Relaxed structures: P-3m1 MgBr2(0001) on Pnma ThS2(011)

12 cells of MgBr2(0001) on 2 of ThS2(011), with [11-20] along [100]; the film is strained by −3.1% and −4.9% in the plane and +3.1% along its normal. The learned potential PET-MAD placed the film on the substrate, for up to three pairs of terminations. DFT then relaxed up to 6 Å on each side of the interface, with the rest of the substrate held and the rest of the film rigid, and the same atoms of each slab alone.

The interface (72 Br, 36 Mg, 96 S and 48 Th atoms), relaxed in r2SCAN+rVV10:
252
Lattice="7.2693 0 0 0 19.2604 0 0 0 56" pbc="T T F"
S 0.563 4.728 7.607
S 3.074 9.544 7.607
S 0.563 14.358 7.607
S 3.074 19.174 7.607
S 4.804 2.711 8.086
S 6.101 7.526 8.086
S 4.804 12.341 8.086
S 6.101 17.156 8.086
Th 2.051 2.577 8.72
Th 1.586 7.394 8.716
Th 2.051 12.207 8.72
Th 1.586 17.024 8.716
Th 5.203 0.22 9.427
Th 5.702 5.037 9.427
Th 5.203 9.85 9.427
Th 5.702 14.667 9.427
S 0.745 0.227 9.645
S 2.893 5.042 9.644
S 0.745 9.857 9.645
S 2.893 14.672 9.644
S 7.253 3.162 10.741
S 3.652 7.977 10.741
S 7.253 12.793 10.741
S 3.652 17.607 10.741
S 3.372 1.856 11.215
S 0.263 6.671 11.212
S 3.372 11.486 11.215
S 0.263 16.301 11.212
S 6.169 0.014 12.135
S 4.738 4.829 12.135
S 6.169 9.644 12.135
S 4.738 14.459 12.135
Th 1.926 4.471 12.372
Th 1.709 9.287 12.368
Th 1.926 14.101 12.372
Th 1.709 18.917 12.368
Th 5.458 2.441 13.33
Th 5.446 7.256 13.33
Th 5.458 12.071 13.33
Th 5.446 16.886 13.33
S 1.016 2.067 13.516
S 2.619 6.882 13.516
S 1.016 11.697 13.516
S 2.619 16.512 13.516
S 3.844 0.247 14.42
S 7.06 5.062 14.42
S 3.844 9.877 14.42
S 7.06 14.692 14.42
S 3.425 3.758 15.068
S 0.209 8.573 15.068
S 3.425 13.388 15.068
S 0.209 18.203 15.068
S 6.253 1.938 15.972
S 4.651 6.754 15.972
S 6.253 11.569 15.972
S 4.651 16.384 15.972
Th 1.812 1.564 16.158
Th 1.823 6.379 16.158
Th 1.812 11.194 16.158
Th 1.823 16.009 16.158
Th 5.458 4.348 17.168
Th 5.446 9.163 17.168
Th 5.458 13.978 17.168
Th 5.446 18.793 17.168
S 1.016 3.973 17.354
S 2.619 8.789 17.354
S 1.016 13.604 17.354
S 2.619 18.419 17.354
S 3.844 2.154 18.258
S 7.06 6.969 18.258
S 3.844 11.784 18.258
S 7.06 16.599 18.258
S 0.209 0.85 18.906
S 3.425 5.665 18.906
S 0.209 10.48 18.906
S 3.425 15.295 18.906
S 6.253 3.845 19.81
S 4.651 8.661 19.81
S 6.253 13.476 19.81
S 4.651 18.291 19.81
Th 1.812 3.471 19.996
Th 1.823 8.286 19.996
Th 1.812 13.101 19.996
Th 1.823 17.916 19.996
Th 5.446 1.44 21.005
Th 5.458 6.255 21.005
Th 5.446 11.07 21.005
Th 5.458 15.885 21.005
S 2.619 1.065 21.191
S 1.016 5.88 21.191
S 2.619 10.695 21.191
S 1.016 15.511 21.191
S 3.844 4.061 22.095
S 7.06 8.876 22.095
S 3.844 13.691 22.095
S 7.06 18.506 22.095
S 0.209 2.757 22.744
S 3.425 7.572 22.744
S 0.209 12.387 22.744
S 3.425 17.202 22.744
S 4.651 0.937 23.648
S 6.253 5.752 23.648
S 4.651 10.568 23.648
S 6.253 15.383 23.648
Th 1.823 0.563 23.834
Th 1.812 5.378 23.834
Th 1.823 10.193 23.834
Th 1.812 15.008 23.834
Th 5.362 3.332 24.841
Th 5.547 8.148 24.839
Th 5.362 12.963 24.834
Th 5.547 17.781 24.843
S 2.541 2.989 25.045
S 1.099 7.804 25.049
S 2.539 12.62 25.041
S 1.097 17.434 25.051
S 7.006 1.153 25.972
S 3.904 5.964 25.976
S 7.002 10.784 25.963
S 3.902 15.601 25.974
S 0.026 4.664 26.447
S 3.618 9.47 26.444
S 0.022 14.297 26.442
S 3.618 19.11 26.443
S 4.365 12.423 27.544
S 4.371 2.795 27.555
S 6.542 7.603 27.557
S 6.541 17.241 27.568
Th 1.568 12.41 27.742
Th 1.571 2.777 27.75
Th 2.076 7.579 27.752
Th 2.075 17.232 27.759
Th 5.692 0.467 28.496
Th 5.225 5.274 28.493
Th 5.682 10.087 28.479
Th 5.215 14.908 28.476
S 1.169 9.93 29.046
S 1.178 0.311 29.079
S 2.477 5.109 29.101
S 2.479 14.75 29.088
S 6.716 3.114 29.525
S 4.195 7.93 29.531
S 6.707 12.733 29.494
S 4.182 17.596 29.53
Br 2.975 0.211 32.501
Br 6.59 0.196 32.452
Br 1.177 3.422 32.538
Br 4.765 3.432 32.516
Br 6.612 6.628 32.503
Br 2.966 6.634 32.573
Br 1.179 9.859 32.62
Br 4.824 9.883 32.581
Br 2.994 13.014 32.632
Br 1.168 16.218 32.557
Br 4.83 16.176 32.605
Br 6.639 13.045 32.759
Mg 6.612 2.345 34.032
Mg 1.167 18.381 34.034
Mg 4.786 18.389 34.046
Mg 2.965 2.34 34.085
Mg 1.167 5.535 34.094
Mg 4.782 5.548 34.091
Mg 2.984 8.746 34.121
Mg 6.635 8.76 34.119
Mg 1.187 11.955 34.234
Mg 4.81 11.977 34.235
Mg 2.987 15.158 34.15
Mg 6.638 15.181 34.224
Br 1.14 1.249 35.602
Br 4.803 1.264 35.599
Br 6.605 4.461 35.622
Br 2.981 17.338 35.628
Br 6.619 17.365 35.643
Br 2.981 4.459 35.664
Br 1.161 7.653 35.669
Br 4.813 7.669 35.651
Br 3.003 10.851 35.74
Br 6.628 10.852 35.753
Br 1.198 14.118 35.76
Br 4.792 14.119 35.769
Br 2.988 0.163 38.982
Br 6.622 0.163 38.982
Br 1.171 3.373 38.982
Br 4.805 3.373 38.982
Br 2.988 6.583 38.982
Br 6.622 6.583 38.982
Br 1.171 9.794 38.982
Br 4.805 9.794 38.982
Br 2.988 13.004 38.982
Br 6.622 13.004 38.982
Br 1.171 16.214 38.982
Br 4.805 16.214 38.982
Mg 2.988 2.298 40.533
Mg 6.622 2.298 40.533
Mg 1.171 5.508 40.533
Mg 4.805 5.508 40.533
Mg 2.988 8.718 40.533
Mg 6.622 8.718 40.533
Mg 1.171 11.928 40.533
Mg 4.805 11.928 40.533
Mg 2.988 15.138 40.533
Mg 6.622 15.138 40.533
Mg 1.171 18.348 40.533
Mg 4.805 18.348 40.533
Br 1.171 1.223 42.084
Br 4.806 1.223 42.084
Br 2.988 4.433 42.084
Br 6.623 4.433 42.084
Br 1.171 7.643 42.084
Br 4.806 7.643 42.084
Br 2.988 10.853 42.084
Br 6.623 10.853 42.084
Br 1.171 14.063 42.084
Br 4.806 14.063 42.084
Br 2.988 17.273 42.084
Br 6.623 17.273 42.084
Br 2.987 0.149 45.395
Br 6.622 0.149 45.395
Br 1.169 3.359 45.395
Br 4.804 3.359 45.395
Br 2.987 6.569 45.395
Br 6.622 6.569 45.395
Br 1.169 9.779 45.395
Br 4.804 9.779 45.395
Br 2.987 12.989 45.395
Br 6.622 12.989 45.395
Br 1.169 16.199 45.395
Br 4.804 16.199 45.395
Mg 2.985 2.282 46.946
Mg 6.619 2.282 46.946
Mg 1.167 5.492 46.946
Mg 4.802 5.492 46.946
Mg 2.985 8.702 46.946
Mg 6.619 8.702 46.946
Mg 1.167 11.912 46.946
Mg 4.802 11.912 46.946
Mg 2.985 15.122 46.946
Mg 6.619 15.122 46.946
Mg 1.167 18.332 46.946
Mg 4.802 18.332 46.946
Br 1.17 1.204 48.505
Br 4.805 1.204 48.505
Br 2.987 4.414 48.505
Br 6.622 4.414 48.505
Br 1.17 7.624 48.505
Br 4.805 7.624 48.505
Br 2.987 10.834 48.505
Br 6.622 10.834 48.505
Br 1.17 14.044 48.505
Br 4.805 14.044 48.505
Br 2.987 17.254 48.505
Br 6.622 17.254 48.505

The strained slab of P-3m1 MgBr2(0001) alone (72 Br and 36 Mg atoms), relaxed in r2SCAN+rVV10:
108
Lattice="7.2693 0 0 0 19.2604 0 0 0 30.24" pbc="T T F"
Br 2.996 0.199 7.155
Br 6.63 0.2 7.155
Br 1.179 3.408 7.155
Br 4.812 3.408 7.155
Br 2.997 6.618 7.155
Br 6.63 6.619 7.156
Br 1.18 9.83 7.156
Br 4.812 9.831 7.156
Br 2.996 13.039 7.155
Br 6.631 13.041 7.157
Br 1.178 16.25 7.154
Br 4.814 16.25 7.156
Mg 2.994 2.333 8.714
Mg 6.629 2.333 8.713
Mg 1.177 5.543 8.713
Mg 4.812 5.543 8.713
Mg 2.995 8.752 8.714
Mg 6.629 8.754 8.712
Mg 1.178 11.964 8.714
Mg 4.811 11.964 8.713
Mg 2.994 15.174 8.712
Mg 6.63 15.176 8.714
Mg 1.176 18.384 8.712
Mg 4.812 18.384 8.713
Br 1.178 1.254 10.264
Br 4.813 1.254 10.264
Br 2.996 4.464 10.263
Br 6.631 4.463 10.265
Br 1.178 7.674 10.263
Br 4.815 7.674 10.264
Br 2.997 10.884 10.264
Br 6.63 10.885 10.262
Br 1.179 14.095 10.264
Br 4.814 14.095 10.261
Br 2.995 17.305 10.263
Br 6.631 17.307 10.265
Br 2.997 0.163 13.562
Br 6.631 0.163 13.562
Br 1.179 3.373 13.562
Br 4.814 3.373 13.562
Br 2.997 6.583 13.562
Br 6.631 6.583 13.562
Br 1.179 9.794 13.562
Br 4.814 9.794 13.562
Br 2.997 13.004 13.562
Br 6.631 13.004 13.562
Br 1.179 16.214 13.562
Br 4.814 16.214 13.562
Mg 2.997 2.298 15.114
Mg 6.631 2.298 15.114
Mg 1.179 5.508 15.114
Mg 4.814 5.508 15.114
Mg 2.997 8.718 15.114
Mg 6.631 8.718 15.114
Mg 1.179 11.928 15.114
Mg 4.814 11.928 15.114
Mg 2.997 15.138 15.114
Mg 6.631 15.138 15.114
Mg 1.179 18.348 15.114
Mg 4.814 18.348 15.114
Br 1.18 1.223 16.664
Br 4.814 1.223 16.664
Br 2.997 4.433 16.664
Br 6.631 4.433 16.664
Br 1.18 7.643 16.664
Br 4.814 7.643 16.664
Br 2.997 10.853 16.664
Br 6.631 10.853 16.664
Br 1.18 14.063 16.664
Br 4.814 14.063 16.664
Br 2.997 17.273 16.664
Br 6.631 17.273 16.664
Br 2.995 0.149 19.976
Br 6.63 0.149 19.976
Br 1.178 3.359 19.976
Br 4.813 3.359 19.976
Br 2.995 6.569 19.976
Br 6.63 6.569 19.976
Br 1.178 9.779 19.976
Br 4.813 9.779 19.976
Br 2.995 12.989 19.976
Br 6.63 12.989 19.976
Br 1.178 16.199 19.976
Br 4.813 16.199 19.976
Mg 2.993 2.282 21.527
Mg 6.628 2.282 21.527
Mg 1.176 5.492 21.527
Mg 4.811 5.492 21.527
Mg 2.993 8.702 21.527
Mg 6.628 8.702 21.527
Mg 1.176 11.912 21.527
Mg 4.811 11.912 21.527
Mg 2.993 15.122 21.527
Mg 6.628 15.122 21.527
Mg 1.176 18.332 21.527
Mg 4.811 18.332 21.527
Br 1.179 1.204 23.086
Br 4.813 1.204 23.086
Br 2.996 4.414 23.086
Br 6.631 4.414 23.086
Br 1.179 7.624 23.086
Br 4.813 7.624 23.086
Br 2.996 10.834 23.086
Br 6.631 10.834 23.086
Br 1.179 14.044 23.086
Br 4.813 14.044 23.086
Br 2.996 17.254 23.086
Br 6.631 17.254 23.086
